Relaxed structures: P21/m HfTe3(001) on Fm-3m Cu(110)

3 cells of HfTe3(001) on 8 of Cu(110), with [1-10] along [001]; the film is strained by +4.9% and −1.2% in the plane and −1.5% along its normal. The learned potential PET-MAD placed the film on the substrate, for up to three pairs of terminations. DFT then relaxed up to 6 Å on each side of the interface, with the rest of the substrate held and the rest of the film rigid, and the same atoms of each slab alone.

The interface (80 Cu, 12 Hf and 36 Te atoms), relaxed in r2SCAN+rVV10:
128
Lattice="0 7.1388 0 -10.0957 0 0 0 0 43.2" pbc="T T F"
Cu -8.83 1.783 6.682
Cu -6.306 1.783 6.682
Cu -3.782 1.783 6.682
Cu -1.258 1.783 6.682
Cu -8.83 5.352 6.682
Cu -6.306 5.352 6.682
Cu -3.782 5.352 6.682
Cu -1.258 5.352 6.682
Cu -10.092 3.568 7.817
Cu -7.568 3.568 7.817
Cu -5.044 3.568 7.817
Cu -2.52 3.568 7.817
Cu -10.092 7.137 7.817
Cu -7.568 7.137 7.817
Cu -5.044 7.137 7.817
Cu -2.52 7.137 7.817
Cu -8.829 1.785 9.115
Cu -6.305 1.785 9.115
Cu -3.781 1.785 9.115
Cu -1.257 1.785 9.115
Cu -8.829 5.354 9.115
Cu -6.305 5.354 9.115
Cu -3.781 5.354 9.115
Cu -1.257 5.354 9.115
Cu -10.094 0 10.35
Cu -7.57 0 10.35
Cu -5.046 0 10.35
Cu -2.523 0 10.35
Cu -10.094 3.569 10.35
Cu -7.57 3.569 10.35
Cu -5.046 3.569 10.35
Cu -2.523 3.569 10.35
Cu -8.834 1.785 11.588
Cu -6.31 1.785 11.588
Cu -3.786 1.785 11.588
Cu -1.262 1.785 11.588
Cu -8.834 5.354 11.588
Cu -6.31 5.354 11.588
Cu -3.786 5.354 11.588
Cu -1.262 5.354 11.588
Cu -10.092 0 12.863
Cu -7.572 0.001 12.854
Cu -5.046 -0.001 12.86
Cu -7.571 3.569 12.854
Cu -5.051 3.57 12.863
Cu -2.521 3.573 12.851
Cu -0.002 3.571 12.86
Cu -2.526 7.136 12.851
Cu -8.831 1.782 14.111
Cu -6.311 1.788 14.111
Cu -3.783 1.788 14.102
Cu -1.263 1.783 14.101
Cu -6.31 5.348 14.11
Cu -8.832 5.361 14.11
Cu -3.788 5.357 14.114
Cu -1.259 5.352 14.114
Cu -5.052 0.002 15.382
Cu 0 0.002 15.407
Cu -10.089 3.57 15.381
Cu -7.579 3.583 15.376
Cu -5.045 3.569 15.406
Cu -2.526 3.585 15.365
Cu -7.563 7.127 15.376
Cu -2.52 7.125 15.364
Cu -8.821 1.758 16.623
Cu -6.319 1.813 16.623
Cu -3.78 1.767 16.595
Cu -1.266 1.804 16.593
Cu -6.274 5.341 16.632
Cu -8.866 5.369 16.634
Cu -3.808 5.358 16.645
Cu -1.236 5.353 16.645
Cu -2.535 0.013 17.782
Cu -10.084 3.533 17.849
Cu -7.562 3.594 17.797
Cu -2.509 3.559 17.783
Cu -7.577 7.118 17.797
Cu -5.056 0.036 17.851
Cu -0.026 0.053 17.929
Cu -5.018 3.52 17.928
Te -5.004 1.781 20.054
Te -0.022 1.819 20.052
Te -8.408 4.179 20.143
Te -3.335 4.169 20.127
Te -6.709 6.559 20.142
Te -1.692 6.57 20.13
Hf -2.512 1.802 21.733
Hf -5.877 4.149 21.719
Hf -9.242 6.592 21.717
Te -7.562 1.798 22.875
Te -0.831 4.181 22.864
Te -4.198 6.554 22.864
Te -0.82 0.616 23.813
Te -4.202 2.988 23.814
Te -7.56 5.372 23.795
Hf -5.877 0.609 24.994
Hf -9.242 2.989 24.994
Hf -2.512 5.368 24.994
Te -3.365 0.558 26.585
Te -6.73 2.937 26.585
Te 0.001 5.317 26.585
Te -8.376 0.69 26.653
Te -1.645 3.07 26.653
Te -5.01 5.45 26.653
Te -0.826 0.588 29.946
Te -4.191 2.968 29.946
Te -7.557 5.347 29.946
Te -5.818 0.711 30.021
Te -9.183 3.091 30.021
Te -2.452 5.471 30.021
Hf -3.308 0.664 31.611
Hf -6.673 3.044 31.611
Hf -10.039 5.423 31.611
Te -8.364 0.662 32.77
Te -1.634 3.042 32.77
Te -4.999 5.421 32.77
Te -4.991 1.856 33.742
Te -8.357 4.236 33.742
Te -1.626 6.616 33.742
Hf -10.047 1.848 34.914
Hf -3.316 4.228 34.914
Hf -6.682 6.608 34.914
Te -7.54 1.821 36.502
Te -2.438 1.904 36.549
Te -0.81 4.2 36.502
Te -5.803 4.283 36.549
Te -4.175 6.58 36.502
Te -9.168 6.663 36.549

The strained slab of P21/m HfTe3(001) alone (12 Hf and 36 Te atoms), relaxed in r2SCAN+rVV10:
48
Lattice="0 7.1388 0 -10.0957 0 0 0 0 30.24" pbc="T T F"
Te -4.977 1.871 6.849
Te -8.343 4.25 6.849
Te -1.612 6.63 6.849
Te -0.039 1.745 6.866
Te -3.404 4.125 6.866
Te -6.769 6.504 6.866
Hf -2.511 1.806 8.529
Hf -5.876 4.186 8.529
Hf -9.241 6.566 8.529
Te -7.56 1.804 9.677
Te -0.83 4.183 9.677
Te -4.195 6.563 9.677
Te -0.828 0.617 10.637
Te -4.193 2.997 10.637
Te -7.558 5.376 10.637
Hf -5.875 0.614 11.806
Hf -9.24 2.994 11.806
Hf -2.51 5.373 11.806
Te -3.362 0.563 13.398
Te -6.728 2.943 13.398
Te -10.093 5.322 13.398
Te -8.374 0.696 13.466
Te -1.643 3.075 13.466
Te -5.008 5.455 13.466
Te -0.824 0.593 16.758
Te -5.816 0.717 16.834
Te -4.189 2.973 16.758
Te -9.181 3.096 16.834
Te -7.555 5.353 16.758
Te -2.45 5.476 16.834
Hf -3.306 0.669 18.423
Hf -6.671 3.049 18.423
Hf -10.037 5.428 18.423
Te -8.362 0.667 19.582
Te -1.632 3.047 19.582
Te -4.997 5.427 19.582
Te -4.989 1.862 20.554
Te -8.354 4.241 20.554
Te -1.624 6.621 20.554
Hf -10.045 1.854 21.726
Hf -3.314 4.233 21.726
Hf -6.68 6.613 21.726
Te -7.538 1.826 23.314
Te -0.808 4.205 23.314
Te -4.173 6.585 23.314
Te -2.436 1.909 23.361
Te -5.801 4.289 23.361
Te -9.166 6.668 23.361
